Relaxed surfaces of O25Ba5Nb16 (I4/mmm)

Miller indices refer to the conventional cell with roughly a = 4.2 Å, c = 71.0 Å. A slab's termination, or an adsorbate's site, needn't be the most stable one. Unless it was free, the lattice is the bulk crystal's, which may come from another functional.

A (001) slab (5 Ba, 16 Nb and 25 O atoms), relaxed in r2SCAN:
46
Lattice="4.194 0 0 0 4.194 0 0 0 48.7139" pbc="T T F"
O 0 0 7.942
Ba 2.097 2.097 8.027
Nb 0 0 9.88
O 2.097 0 9.866
O 0 2.097 9.866
O 0 0 11.857
Ba 2.097 2.097 12.002
O 2.097 0 13.898
O 0 2.097 13.898
Nb 0 0 14.035
Nb 2.097 0 15.998
Nb 0 2.097 15.998
O 2.097 2.097 16.065
Nb 0 0 18.119
O 2.097 0 18.125
O 0 2.097 18.125
O 2.097 2.097 20.181
Nb 2.097 0 20.266
Nb 0 2.097 20.266
Nb 0 0 22.258
O 2.097 0 22.353
O 0 2.097 22.353
O 0 0 24.357
Ba 2.097 2.097 24.357
O 2.097 0 26.361
O 0 2.097 26.361
Nb 0 0 26.456
Nb 2.097 0 28.448
Nb 0 2.097 28.448
O 2.097 2.097 28.533
Nb 0 0 30.595
O 2.097 0 30.589
O 0 2.097 30.589
O 2.097 2.097 32.649
Nb 2.097 0 32.716
Nb 0 2.097 32.716
Nb 0 0 34.679
O 2.097 0 34.816
O 0 2.097 34.816
Ba 2.097 2.097 36.712
O 0 0 36.857
Nb 0 0 38.834
O 2.097 0 38.847
O 0 2.097 38.847
Ba 2.097 2.097 40.687
O 0 0 40.772

A (101) slab (15 Ba, 48 Nb and 75 O atoms), relaxed in r2SCAN with the first 50 atoms held:
138
Lattice="4.194 0 0 -2.097 35.512 0 0 0 28.2344" pbc="T T F"
Ba 0 18.87 11.853
O 2.097 20.695 11.961
Ba 0 22.817 12.087
O 2.097 24.702 12.198
Nb 2.097 26.798 12.322
O 0 26.858 12.326
O 2.097 28.92 12.448
O 0 30.972 12.569
Nb 2.097 31.059 12.574
O 2.097 33.141 12.697
Ba 0 35.141 12.816
O 0 1.628 12.934
Nb 0 3.71 13.057
O 2.097 3.797 13.062
O 0 5.849 13.184
O 2.097 7.911 13.306
Nb 0 7.971 13.309
O 0 10.067 13.433
Ba 2.097 11.952 13.545
O 0 14.075 13.67
Ba 2.097 15.9 13.778
O 2.097 18.589 13.937
O 0 20.571 14.054
Nb 2.097 20.593 14.056
O 2.097 22.539 14.171
O 0 24.578 14.291
Nb 2.097 24.716 14.3
Nb 0 26.674 14.415
O 0 28.796 14.541
Nb 2.097 28.787 14.54
Nb 0 30.935 14.667
Nb 2.097 32.921 14.785
O 0 33.017 14.791
O 2.097 35.017 14.909
O 2.097 1.505 15.027
Nb 0 1.6 15.033
Nb 2.097 3.587 15.15
Nb 0 5.735 15.277
O 2.097 5.725 15.277
Nb 2.097 7.847 15.402
Nb 0 9.806 15.518
O 2.097 9.943 15.526
O 0 11.982 15.647
Nb 0 13.928 15.762
O 2.097 13.951 15.763
O 0 15.933 15.881
Ba 0 18.622 16.04
O 2.097 20.447 16.148
Ba 0 22.57 16.273
O 2.097 24.454 16.385
Ba 0 23.233 8.03
O 2.097 24.98 8.033
O 0 27.045 8.11
Nb 2.097 27.072 8.232
O 2.097 29.164 8.248
O 0 31.28 8.366
Nb 2.097 31.304 8.482
O 2.097 33.348 8.533
O 0 1.911 8.774
Ba 0 35.376 8.794
O 2.097 3.985 8.852
Nb 0 3.946 8.964
O 0 6.101 8.981
O 2.097 8.225 9.087
Nb 0 8.182 9.205
O 0 10.298 9.27
Ba 2.097 12.029 9.464
O 0 14.411 9.558
Ba 2.097 16.127 9.666
O 2.097 22.74 9.827
O 0 20.839 9.906
O 2.097 18.803 9.965
Nb 2.097 20.715 9.972
O 0 24.822 10.133
Nb 2.097 24.984 10.073
Nb 0 26.937 10.151
Nb 2.097 29.049 10.258
O 0 29.038 10.4
Nb 0 31.171 10.399
Nb 2.097 33.144 10.546
O 0 33.259 10.63
O 2.097 35.269 10.622
Nb 0 1.876 10.798
O 2.097 1.752 10.866
Nb 2.097 3.852 10.883
Nb 0 5.984 10.989
O 2.097 5.97 11.134
Nb 2.097 8.082 11.128
Nb 0 10.017 11.301
O 2.097 10.182 11.36
O 0 12.21 11.421
Nb 0 14.17 11.543
O 2.097 14.18 11.545
O 0 16.188 11.707
O 0 26.643 16.538
Nb 2.097 26.547 16.609
O 2.097 28.669 16.687
O 0 30.711 16.783
Nb 2.097 30.796 16.859
O 2.097 32.889 16.92
Ba 0 34.89 17.054
O 0 1.381 17.156
Nb 0 3.466 17.343
O 2.097 3.558 17.278
O 0 5.6 17.427
O 2.097 7.638 17.525
Nb 0 7.718 17.615
O 0 9.808 17.667
Ba 2.097 11.691 17.827
O 0 13.772 17.782
Ba 2.097 15.742 17.949
O 2.097 18.341 17.958
O 0 20.321 18.166
O 2.097 22.347 18.212
Nb 2.097 20.434 18.286
Nb 2.097 24.494 18.422
O 0 24.407 18.635
Nb 0 26.469 18.559
Nb 2.097 28.538 18.718
Nb 0 30.658 18.807
Nb 2.097 32.703 18.902
O 2.097 34.775 18.976
Nb 0 1.33 19.146
O 0 28.537 19.135
O 0 32.709 19.119
Nb 2.097 3.371 19.295
O 2.097 1.298 19.357
Nb 0 5.484 19.456
Nb 2.097 7.565 19.556
Nb 0 9.552 19.679
O 0 11.743 19.746
Nb 0 13.709 19.708
O 2.097 13.703 19.758
O 0 15.652 19.814
O 2.097 5.441 19.87
O 2.097 9.605 19.896
Ba 0 18.427 20.065
O 2.097 19.942 20.092

A (101) slab (15 Ba, 48 Nb and 75 O atoms), relaxed in r2SCAN with the first 49 atoms held:
138
Lattice="4.194 0 0 -2.097 35.512 0 0 0 28.252" pbc="T T F"
Ba 0 18.87 11.979
O 2.097 20.695 12.087
Ba 0 22.817 12.212
O 2.097 24.702 12.324
Nb 2.097 26.798 12.448
O 0 26.858 12.451
O 2.097 28.92 12.573
O 0 30.972 12.695
Nb 2.097 31.059 12.7
O 2.097 33.141 12.823
Ba 0 35.141 12.941
O 0 1.628 13.059
Nb 0 3.71 13.183
O 2.097 3.797 13.188
O 0 5.849 13.309
O 2.097 7.911 13.431
Nb 0 7.971 13.435
O 0 10.067 13.559
Ba 2.097 11.952 13.67
O 0 14.075 13.796
Ba 2.097 15.9 13.904
O 2.097 18.589 14.063
O 0 20.571 14.18
Nb 2.097 20.593 14.181
O 2.097 22.539 14.296
O 0 24.578 14.417
Nb 2.097 24.716 14.425
Nb 0 26.674 14.541
O 0 28.796 14.667
Nb 2.097 28.787 14.666
Nb 0 30.935 14.793
Nb 2.097 32.921 14.911
O 0 33.017 14.916
O 2.097 35.017 15.035
O 2.097 1.505 15.153
Nb 0 1.6 15.158
Nb 2.097 3.587 15.276
Nb 0 5.735 15.403
O 2.097 5.725 15.402
Nb 2.097 7.847 15.528
Nb 0 9.806 15.644
O 2.097 9.943 15.652
O 0 11.982 15.773
Nb 0 13.928 15.888
O 2.097 13.951 15.889
O 0 15.933 16.006
Ba 0 18.622 16.165
O 2.097 20.447 16.273
Ba 0 22.57 16.399
O 2.097 21.116 8.102
Ba 0 22.96 8.207
O 2.097 24.95 8.191
O 0 27.035 8.237
Nb 2.097 27.025 8.354
O 2.097 29.155 8.373
O 0 31.273 8.491
Nb 2.097 31.283 8.604
O 2.097 33.339 8.659
O 0 1.91 8.899
Ba 0 35.367 8.919
O 2.097 3.983 8.977
Nb 0 3.944 9.09
O 0 6.099 9.106
O 2.097 8.223 9.212
Nb 0 8.18 9.33
O 0 10.296 9.396
Ba 2.097 12.037 9.597
O 0 14.41 9.686
Ba 2.097 16.173 9.839
Nb 2.097 20.732 9.884
O 2.097 18.791 10.113
O 0 20.844 10.067
O 2.097 22.789 10.19
Nb 2.097 24.954 10.205
O 0 24.823 10.267
Nb 0 26.923 10.269
Nb 2.097 29.044 10.373
O 0 29.033 10.526
Nb 0 31.164 10.523
Nb 2.097 33.138 10.666
O 2.097 35.266 10.744
O 0 33.254 10.753
Nb 0 1.874 10.922
O 2.097 1.75 10.992
Nb 2.097 3.851 11.008
Nb 0 5.984 11.114
O 2.097 5.969 11.259
Nb 2.097 8.081 11.253
Nb 0 10.015 11.426
O 2.097 10.18 11.486
O 0 12.204 11.545
Nb 0 14.166 11.666
O 2.097 14.171 11.674
O 0 16.169 11.839
O 2.097 24.473 16.561
Nb 2.097 26.562 16.743
O 0 26.652 16.668
O 2.097 28.683 16.816
O 0 30.721 16.91
Nb 2.097 30.807 16.983
O 2.097 32.9 17.045
Ba 0 34.894 17.177
O 0 1.381 17.282
O 2.097 3.559 17.404
Nb 0 3.467 17.468
O 0 5.599 17.553
O 2.097 7.636 17.65
Nb 0 7.716 17.74
O 0 9.805 17.792
Ba 2.097 11.681 17.948
O 0 13.758 17.906
Ba 2.097 15.721 18.095
O 2.097 18.365 18.267
Nb 2.097 20.523 18.306
O 0 20.371 18.35
O 2.097 22.4 18.426
Nb 2.097 24.545 18.597
Nb 0 26.503 18.691
O 0 24.45 18.809
Nb 2.097 28.558 18.849
Nb 0 30.676 18.934
Nb 2.097 32.714 19.028
O 2.097 34.783 19.108
O 0 32.726 19.241
Nb 0 1.333 19.273
O 0 28.562 19.27
Nb 2.097 3.373 19.42
O 2.097 1.301 19.484
Nb 0 5.484 19.583
Nb 2.097 7.561 19.68
Nb 0 9.544 19.806
Nb 0 13.691 19.834
O 0 11.73 19.87
O 2.097 13.689 19.884
O 0 15.637 19.907
O 2.097 5.44 19.999
O 2.097 9.599 20.023
Ba 0 18.36 20.097

A (100) slab (25 Ba, 80 Nb and 125 O atoms), relaxed in r2SCAN:
230
Lattice="4.194 0 0 0 70.9002 0 0 0 24.188" pbc="T T F"
O 0 29.244 7.513
O 0 41.656 7.513
O 0 25.095 7.725
O 0 45.805 7.725
O 0 33.397 7.763
O 0 37.503 7.763
O 0 2.037 7.93
O 2.097 4.105 7.897
O 0 6.22 7.902
O 2.097 8.341 7.884
O 0 10.424 7.934
Nb 2.097 25.165 7.947
Nb 2.097 29.234 7.929
Nb 2.097 41.666 7.929
Nb 2.097 45.735 7.947
O 0 60.476 7.934
O 2.097 62.559 7.884
O 0 64.681 7.902
O 2.097 66.795 7.897
O 0 68.863 7.93
Nb 0 4.068 8.004
Nb 0 8.305 7.996
Ba 2.097 12.16 8.021
O 0 14.609 8.004
Ba 2.097 16.329 8.046
O 2.097 22.968 7.976
Nb 0 27.149 7.952
Nb 0 31.339 7.968
Nb 2.097 33.385 7.995
O 2.097 35.45 8.027
Nb 2.097 37.515 7.995
Nb 0 39.562 7.968
Nb 0 43.752 7.952
O 2.097 47.932 7.976
Ba 2.097 54.571 8.046
O 0 56.291 8.004
Ba 2.097 58.74 8.021
Nb 0 62.596 7.996
Nb 0 66.832 8.004
Ba 2.097 0 8.068
O 0 21.005 8.088
Nb 2.097 21.021 8.13
O 0 49.895 8.088
Nb 2.097 49.88 8.13
O 2.097 19.046 8.179
O 2.097 51.854 8.179
O 0 0 9.907
Nb 2.097 4.089 9.941
Nb 0 6.22 9.925
Nb 2.097 8.316 9.94
Ba 0 23.144 9.919
Nb 2.097 27.112 9.92
Nb 2.097 31.359 9.938
Nb 2.097 39.541 9.938
Nb 2.097 43.788 9.92
Ba 0 47.756 9.919
Nb 2.097 62.584 9.94
Nb 0 64.68 9.925
Nb 2.097 66.811 9.941
O 2.097 1.991 10.024
Nb 0 2.117 9.967
O 2.097 6.213 10.045
Nb 0 10.256 9.978
O 2.097 10.432 10.028
O 0 12.462 9.955
Nb 0 14.423 9.989
O 2.097 14.442 9.991
Ba 0 19.142 10.027
O 2.097 25.017 9.965
O 0 27.214 9.982
O 2.097 29.232 9.961
O 0 31.275 9.989
O 2.097 33.459 9.978
Ba 0 35.45 9.97
O 2.097 37.441 9.978
O 0 39.625 9.989
O 2.097 41.668 9.961
O 0 43.686 9.982
O 2.097 45.883 9.965
Ba 0 51.758 10.027
Nb 0 56.477 9.989
O 2.097 56.458 9.991
O 0 58.439 9.955
O 2.097 60.469 10.028
Nb 0 60.644 9.978
O 2.097 64.688 10.045
Nb 0 68.783 9.967
O 2.097 68.909 10.024
O 0 16.461 10.075
O 2.097 21.088 10.068
O 2.097 49.812 10.068
O 0 54.439 10.075
Ba 2.097 0 12.094
O 0 1.99 12.094
Nb 0 4.082 12.094
O 2.097 4.153 12.094
O 0 6.21 12.094
Nb 0 8.307 12.094
O 2.097 8.28 12.094
O 0 10.42 12.094
Ba 2.097 12.303 12.094
O 0 14.419 12.094
Ba 2.097 16.312 12.094
O 2.097 19.061 12.094
O 0 21.048 12.094
Nb 2.097 21.074 12.094
O 2.097 23.024 12.094
O 0 25.036 12.094
Nb 2.097 25.166 12.094
Nb 0 27.124 12.094
O 0 29.244 12.094
Nb 2.097 29.239 12.094
Nb 0 31.367 12.094
Nb 2.097 33.356 12.094
O 0 33.46 12.094
O 2.097 35.45 12.094
O 0 37.44 12.094
Nb 2.097 37.545 12.094
Nb 0 39.533 12.094
O 0 41.656 12.094
Nb 2.097 41.661 12.094
Nb 0 43.776 12.094
Nb 2.097 45.734 12.094
O 0 45.864 12.094
O 2.097 47.877 12.094
Nb 2.097 49.826 12.094
O 0 49.853 12.094
O 2.097 51.839 12.094
Ba 2.097 54.588 12.094
O 0 56.481 12.094
Ba 2.097 58.598 12.094
O 0 60.48 12.094
Nb 0 62.593 12.094
O 2.097 62.621 12.094
O 0 64.69 12.094
O 2.097 66.747 12.094
Nb 0 66.819 12.094
O 0 68.911 12.094
O 2.097 6.213 14.143
O 0 16.461 14.113
O 2.097 21.088 14.12
O 2.097 49.812 14.12
O 0 54.439 14.113
O 2.097 64.688 14.143
O 2.097 1.991 14.164
Nb 0 2.117 14.221
Nb 2.097 4.089 14.247
Nb 2.097 8.316 14.248
Nb 0 10.256 14.21
O 2.097 10.432 14.16
O 0 12.462 14.233
Nb 0 14.423 14.199
O 2.097 14.442 14.197
Ba 0 19.142 14.161
O 2.097 25.017 14.223
O 0 27.214 14.206
O 2.097 29.232 14.227
O 0 31.275 14.199
Nb 2.097 31.359 14.25
O 2.097 33.459 14.21
Ba 0 35.45 14.218
O 2.097 37.441 14.21
Nb 2.097 39.541 14.25
O 0 39.625 14.199
O 2.097 41.668 14.227
O 0 43.686 14.206
O 2.097 45.883 14.223
Ba 0 51.758 14.161
Nb 0 56.477 14.199
O 2.097 56.458 14.197
O 0 58.439 14.233
O 2.097 60.469 14.16
Nb 0 60.644 14.21
Nb 2.097 62.584 14.248
Nb 2.097 66.811 14.247
Nb 0 68.783 14.221
O 2.097 68.909 14.164
O 0 0 14.281
Nb 0 6.22 14.263
Ba 0 23.144 14.269
Nb 2.097 27.112 14.268
Nb 2.097 43.788 14.268
Ba 0 47.756 14.269
Nb 0 64.68 14.263
O 2.097 19.046 16.009
O 2.097 51.854 16.009
Ba 2.097 0 16.12
Ba 2.097 16.329 16.142
O 0 21.005 16.1
Nb 2.097 21.021 16.058
O 0 49.895 16.1
Nb 2.097 49.88 16.058
Ba 2.097 54.571 16.142
Nb 0 4.068 16.184
Nb 0 8.305 16.192
Ba 2.097 12.16 16.167
O 0 14.609 16.183
O 2.097 22.968 16.212
Nb 2.097 25.165 16.241
Nb 0 27.149 16.235
Nb 0 31.339 16.22
Nb 2.097 33.385 16.193
O 2.097 35.45 16.161
Nb 2.097 37.515 16.193
Nb 0 39.562 16.22
Nb 0 43.752 16.235
Nb 2.097 45.735 16.241
O 2.097 47.932 16.212
O 0 56.291 16.183
Ba 2.097 58.74 16.167
Nb 0 62.596 16.192
Nb 0 66.832 16.184
O 0 2.037 16.258
O 2.097 4.105 16.291
O 0 6.22 16.286
O 2.097 8.341 16.304
O 0 10.424 16.254
Nb 2.097 29.234 16.259
Nb 2.097 41.666 16.259
O 0 60.476 16.254
O 2.097 62.559 16.304
O 0 64.681 16.286
O 2.097 66.795 16.291
O 0 68.863 16.258
O 0 33.397 16.425
O 0 37.503 16.425
O 0 25.095 16.463
O 0 45.805 16.463
O 0 29.244 16.675
O 0 41.656 16.675

A (102) slab (25 Ba, 80 Nb and 125 O atoms), relaxed in r2SCAN with the first 121 atoms held:
230
Lattice="4.194 0 0 0 71.3946 0 0 0 29.5962" pbc="T T F"
O 0 0.758 12.151
O 0 36.455 12.151
Nb 2.097 36.55 12.163
O 2.097 19.848 12.298
O 2.097 55.545 12.298
Nb 0 55.568 12.301
Nb 0 2.829 12.396
O 2.097 2.915 12.407
Nb 0 38.526 12.396
Ba 0 21.96 12.548
O 0 57.504 12.53
O 0 4.956 12.648
O 0 40.654 12.648
Nb 2.097 40.663 12.649
O 2.097 23.835 12.77
O 2.097 59.532 12.77
Nb 0 59.669 12.786
O 2.097 7.007 12.891
Nb 0 7.067 12.898
Nb 0 42.764 12.898
Nb 2.097 25.92 13.017
O 0 25.98 13.024
Nb 2.097 61.617 13.017
O 0 9.152 13.144
Nb 2.097 44.713 13.128
O 0 44.85 13.144
O 2.097 28.031 13.266
Nb 0 63.719 13.265
O 2.097 63.728 13.266
Ba 2.097 11.027 13.366
O 2.097 46.878 13.384
O 0 30.073 13.508
Nb 2.097 30.158 13.518
Nb 2.097 65.856 13.518
O 0 13.139 13.616
O 0 48.837 13.616
Nb 2.097 48.814 13.614
Ba 2.097 14.955 13.831
O 2.097 32.23 13.763
O 2.097 50.808 13.849
Nb 0 67.832 13.752
O 2.097 67.927 13.763
Ba 0 34.219 13.998
O 0 69.916 13.998
O 2.097 17.63 14.147
O 2.097 0.511 14.234
Nb 0 0.606 14.245
O 2.097 36.209 14.234
Ba 2.097 53.483 14.166
O 0 19.602 14.381
Nb 2.097 19.624 14.383
O 0 55.299 14.381
Nb 2.097 2.582 14.479
Nb 2.097 38.28 14.479
O 0 38.366 14.489
O 2.097 21.56 14.612
Ba 2.097 57.411 14.631
Nb 0 4.719 14.732
O 2.097 4.71 14.731
O 2.097 40.407 14.731
O 0 23.588 14.852
Nb 2.097 23.725 14.869
O 0 59.286 14.852
Nb 2.097 6.821 14.98
O 0 42.458 14.973
Nb 2.097 42.518 14.98
Nb 0 25.674 15.099
Nb 0 61.371 15.099
O 2.097 61.431 15.106
Nb 0 8.769 15.211
O 2.097 8.906 15.227
O 2.097 44.603 15.227
O 0 27.784 15.349
Nb 2.097 27.775 15.348
O 0 63.482 15.349
Ba 0 46.478 15.449
O 0 10.935 15.467
Nb 0 29.912 15.6
O 2.097 65.523 15.59
Nb 0 65.609 15.6
Nb 0 12.871 15.696
O 2.097 12.893 15.699
O 2.097 48.59 15.699
Nb 2.097 31.888 15.834
O 0 31.983 15.846
O 0 67.681 15.846
O 0 14.865 15.932
Ba 0 50.406 15.913
O 2.097 33.973 16.081
Ba 2.097 69.67 16.081
Ba 0 17.54 16.248
O 0 53.081 16.23
O 0 0.265 16.316
O 0 35.962 16.316
Nb 2.097 36.057 16.327
O 2.097 19.355 16.463
Nb 0 55.075 16.466
O 2.097 55.053 16.463
Nb 0 2.336 16.561
O 2.097 2.422 16.571
Nb 0 38.033 16.561
Ba 0 21.467 16.713
O 0 57.011 16.695
O 0 4.464 16.813
O 0 40.161 16.813
Nb 2.097 40.17 16.814
O 2.097 23.342 16.935
O 2.097 59.039 16.935
Nb 0 59.176 16.951
O 2.097 6.515 17.056
Nb 0 6.574 17.063
Nb 0 42.272 17.063
Nb 2.097 25.427 17.182
O 0 25.487 17.189
Nb 2.097 61.125 17.182
O 0 8.66 17.309
Nb 2.097 44.22 17.293
O 0 44.357 17.309
O 2.097 27.538 17.431
Nb 0 63.226 17.43
O 2.097 63.235 17.431
O 0 54.258 8.247
O 2.097 56.141 8.348
Nb 0 56.141 8.378
O 2.097 60.192 8.421
O 0 58.111 8.457
Nb 0 60.232 8.648
O 2.097 64.322 8.69
Nb 2.097 62.197 8.904
Nb 0 64.239 9.107
Nb 2.097 66.341 9.399
O 2.097 68.412 9.454
O 0 13.861 9.705
Nb 0 68.361 9.663
Ba 2.097 15.383 9.815
Ba 2.097 53.987 9.827
O 2.097 1.065 10.003
O 0 70.416 9.952
Nb 0 1.072 10.179
O 2.097 5.231 10.215
O 2.097 18.154 10.167
O 0 55.949 10.306
Nb 2.097 3.098 10.404
O 0 20.101 10.36
Nb 2.097 20.091 10.41
Ba 2.097 57.98 10.4
Nb 0 5.204 10.631
O 2.097 22.054 10.551
O 0 24.163 10.597
O 0 59.831 10.638
Nb 2.097 24.216 10.774
Nb 0 61.905 10.831
Nb 2.097 7.26 10.894
O 2.097 9.319 10.927
O 0 28.324 10.853
O 2.097 61.974 10.921
Nb 0 26.186 11.022
Nb 0 9.215 11.123
O 0 64.006 11.133
Nb 2.097 28.27 11.251
Nb 0 66.124 11.341
O 0 11.355 11.438
O 2.097 66.023 11.398
Nb 0 13.27 11.478
Nb 0 30.368 11.518
O 2.097 13.378 11.609
O 0 32.441 11.614
O 0 68.194 11.649
Nb 2.097 32.415 11.775
O 2.097 49.295 11.752
Ba 0 50.657 11.78
O 0 15.348 11.917
Ba 2.097 70.175 11.875
Ba 0 17.953 12.042
O 2.097 34.454 11.983
O 0 53.589 11.988
Ba 2.097 10.464 17.478
Nb 2.097 29.662 17.528
O 0 29.651 17.63
O 0 12.472 17.723
O 2.097 46.423 17.734
O 0 48.325 17.74
Nb 2.097 48.456 17.684
O 2.097 50.361 17.827
Nb 2.097 65.333 17.756
O 2.097 31.707 17.85
O 2.097 67.428 17.905
Ba 0 33.738 17.988
Nb 0 67.294 17.965
Ba 2.097 14.46 18.229
Ba 2.097 53.025 18.25
O 2.097 35.755 18.339
O 0 69.396 18.26
O 2.097 -0.002 18.363
Nb 0 0.112 18.455
Nb 2.097 37.799 18.484
O 0 54.747 18.451
O 0 37.814 18.6
Nb 2.097 2.065 18.721
Ba 2.097 57.09 18.705
O 2.097 4.189 18.84
O 2.097 39.92 18.833
Nb 0 4.175 18.976
Nb 2.097 42 18.986
O 0 58.804 18.973
O 0 42.025 19.108
Nb 0 60.92 19.124
Nb 2.097 6.258 19.22
O 2.097 60.872 19.233
O 2.097 44.065 19.34
Nb 0 8.184 19.435
O 2.097 8.363 19.389
Ba 0 45.792 19.481
O 0 62.97 19.458
O 2.097 12.205 19.745
Nb 0 12.32 19.672
Nb 0 65.101 19.652
O 2.097 65.064 19.77
O 0 10.332 19.948
O 0 14.151 19.881
O 0 67.125 19.981
Ba 2.097 69.173 20.084
O 0 71.168 20.457
Nb 0 1.804 20.626
O 2.097 1.828 20.743
O 0 3.913 20.984
Nb 0 5.979 21.136
O 2.097 6.011 21.254
O 0 8.033 21.484
Ba 2.097 9.698 21.614

A (102) slab (25 Ba, 80 Nb and 125 O atoms), relaxed in r2SCAN with the first 83 atoms held:
230
Lattice="4.194 0 0 0 71.3946 0 0 0 26.0634" pbc="T T F"
O 0 10.138 11.211
Nb 2.097 45.698 11.195
O 0 45.835 11.211
O 2.097 29.016 11.333
Nb 0 64.704 11.332
O 2.097 64.714 11.333
Ba 2.097 12.013 11.433
O 2.097 47.864 11.451
O 0 31.058 11.574
Nb 2.097 31.144 11.585
Nb 2.097 66.841 11.585
O 0 14.125 11.683
O 0 49.822 11.683
Nb 2.097 49.8 11.68
O 2.097 33.215 11.83
Nb 0 68.817 11.818
O 2.097 68.912 11.83
Ba 2.097 15.94 11.897
O 2.097 51.794 11.916
Ba 0 35.205 12.065
O 0 70.902 12.065
O 2.097 18.615 12.214
Ba 2.097 54.469 12.232
O 2.097 1.497 12.3
Nb 0 1.592 12.312
O 2.097 37.194 12.3
O 0 20.587 12.447
Nb 2.097 20.609 12.45
O 0 56.284 12.447
Nb 2.097 3.568 12.545
Nb 2.097 39.265 12.545
O 0 39.351 12.555
O 2.097 22.545 12.679
Ba 2.097 58.396 12.697
Nb 0 5.705 12.798
O 2.097 5.696 12.797
O 2.097 41.393 12.797
O 0 24.574 12.919
Nb 2.097 24.711 12.935
O 0 60.271 12.919
Nb 2.097 7.806 13.047
O 0 43.444 13.04
Nb 2.097 43.504 13.047
Nb 0 26.659 13.166
Nb 0 62.356 13.166
O 2.097 62.416 13.173
Nb 0 9.755 13.277
O 2.097 9.892 13.293
O 2.097 45.589 13.293
O 0 28.77 13.415
Nb 2.097 28.761 13.414
O 0 64.467 13.415
O 0 11.92 13.533
Ba 0 47.464 13.515
Nb 0 30.898 13.667
O 2.097 66.509 13.657
Nb 0 66.595 13.667
Nb 0 13.856 13.762
O 2.097 13.878 13.765
O 2.097 49.576 13.765
Nb 2.097 32.874 13.901
O 0 32.969 13.912
O 0 68.666 13.912
O 0 15.85 13.998
Ba 0 51.391 13.98
O 2.097 34.958 14.147
Ba 2.097 70.656 14.147
Ba 0 18.525 14.315
O 0 54.066 14.296
O 0 1.25 14.383
O 0 36.948 14.383
Nb 2.097 37.043 14.394
O 2.097 20.341 14.53
O 2.097 56.038 14.53
Nb 0 56.06 14.532
Nb 0 3.322 14.628
O 2.097 3.407 14.638
Nb 0 39.019 14.628
Ba 0 22.453 14.78
O 0 57.996 14.761
O 0 5.449 14.88
O 0 41.146 14.88
Nb 2.097 41.156 14.881
O 2.097 2.239 7.911
Ba 2.097 55.263 8.027
O 0 0.243 8.07
Ba 0 35.98 8.076
O 2.097 6.304 8.212
O 2.097 19.37 8.217
O 2.097 37.74 8.162
Nb 0 2.088 8.252
O 0 56.784 8.349
O 0 39.788 8.375
Nb 2.097 4.202 8.49
O 0 21.227 8.508
Nb 2.097 21.197 8.55
Nb 2.097 39.791 8.495
Nb 0 6.215 8.646
O 2.097 23.179 8.619
O 0 25.241 8.575
O 2.097 41.901 8.636
Ba 2.097 59.09 8.661
Nb 2.097 25.263 8.823
O 0 60.782 8.799
Nb 2.097 8.286 8.948
O 0 29.361 8.888
O 0 44.016 8.871
O 2.097 10.344 8.985
Nb 2.097 43.987 8.99
O 2.097 62.845 8.999
Nb 0 27.236 9.08
Nb 0 62.88 9.12
Nb 0 10.239 9.185
O 2.097 46.08 9.171
Nb 2.097 29.272 9.309
O 0 64.933 9.29
Ba 0 47.808 9.429
O 0 12.337 9.464
O 2.097 67.038 9.539
Nb 0 31.374 9.565
O 0 33.471 9.615
Nb 0 67.024 9.642
Ba 2.097 70.798 9.618
O 2.097 14.257 9.744
Ba 0 18.769 9.73
O 2.097 35.403 9.726
O 2.097 50.053 9.722
Nb 0 14.274 9.777
Nb 2.097 33.289 9.798
Ba 0 51.8 9.813
O 0 69.027 9.791
O 0 16.173 9.918
O 0 1.818 10.202
Nb 2.097 37.592 10.206
O 0 54.566 10.168
O 0 37.436 10.25
Nb 0 3.891 10.428
Nb 0 39.546 10.411
Nb 0 56.562 10.366
O 2.097 56.561 10.35
O 2.097 3.957 10.485
O 2.097 20.961 10.45
Ba 0 22.974 10.583
Nb 2.097 41.659 10.645
O 0 58.515 10.601
O 0 5.995 10.688
O 2.097 24.858 10.799
O 0 41.636 10.765
Nb 0 60.694 10.848
O 2.097 7.968 10.944
Nb 0 8.07 10.911
Nb 0 43.75 10.906
O 2.097 60.513 10.873
Nb 2.097 26.933 11.023
Nb 2.097 62.621 11.037
O 0 27.012 11.091
O 2.097 24.325 15.022
O 2.097 60.005 14.958
Nb 0 60.169 15.026
O 2.097 7.452 15.122
Nb 0 7.541 15.197
Nb 0 43.225 15.182
Nb 2.097 26.405 15.3
O 0 26.506 15.266
O 0 45.334 15.343
Nb 2.097 62.093 15.305
O 0 9.614 15.41
Nb 2.097 45.154 15.37
O 2.097 64.202 15.439
O 2.097 28.525 15.533
Nb 0 64.23 15.547
Ba 2.097 11.488 15.633
O 2.097 47.337 15.615
O 0 30.504 15.732
O 0 13.505 15.763
Nb 2.097 30.639 15.813
Nb 2.097 49.291 15.847
Nb 2.097 66.333 15.801
O 0 49.292 15.86
O 2.097 68.42 15.926
O 2.097 51.286 16.047
O 2.097 32.772 16.078
Nb 0 68.481 16.131
O 0 70.487 16.082
Ba 0 34.895 16.152
O 2.097 18.298 16.301
Nb 0 1.114 16.371
Nb 2.097 20.197 16.436
O 2.097 36.728 16.414
Ba 2.097 54.054 16.397
Ba 2.097 15.7 16.488
O 0 20.214 16.467
O 0 55.806 16.491
O 2.097 1.062 16.602
Nb 2.097 3.119 16.624
Nb 2.097 38.786 16.564
O 0 38.786 16.674
O 2.097 22.133 16.754
Ba 2.097 58.031 16.771
Nb 0 5.194 16.909
O 2.097 40.884 16.914
Nb 2.097 24.239 17.036
O 0 59.751 17.038
Nb 2.097 7.239 17.137
Nb 2.097 42.955 17.098
O 0 24.141 17.249
O 0 42.991 17.221
Nb 0 61.832 17.212
O 2.097 5.121 17.336
Nb 0 26.199 17.268
O 2.097 61.811 17.331
Nb 0 9.203 17.395
O 2.097 45.054 17.418
Nb 2.097 28.261 17.546
O 2.097 9.238 17.627
O 0 11.289 17.598
Ba 0 46.757 17.551
O 0 63.879 17.578
O 2.097 13.241 17.704
Nb 0 13.269 17.662
Nb 0 30.309 17.749
Nb 0 65.93 17.7
O 2.097 65.957 17.792
O 2.097 49.069 17.864
O 0 67.934 17.907
O 0 15.096 17.996
O 0 28.206 17.964
Nb 2.097 32.179 17.993
Ba 0 50.588 18.187
O 0 32.289 18.33
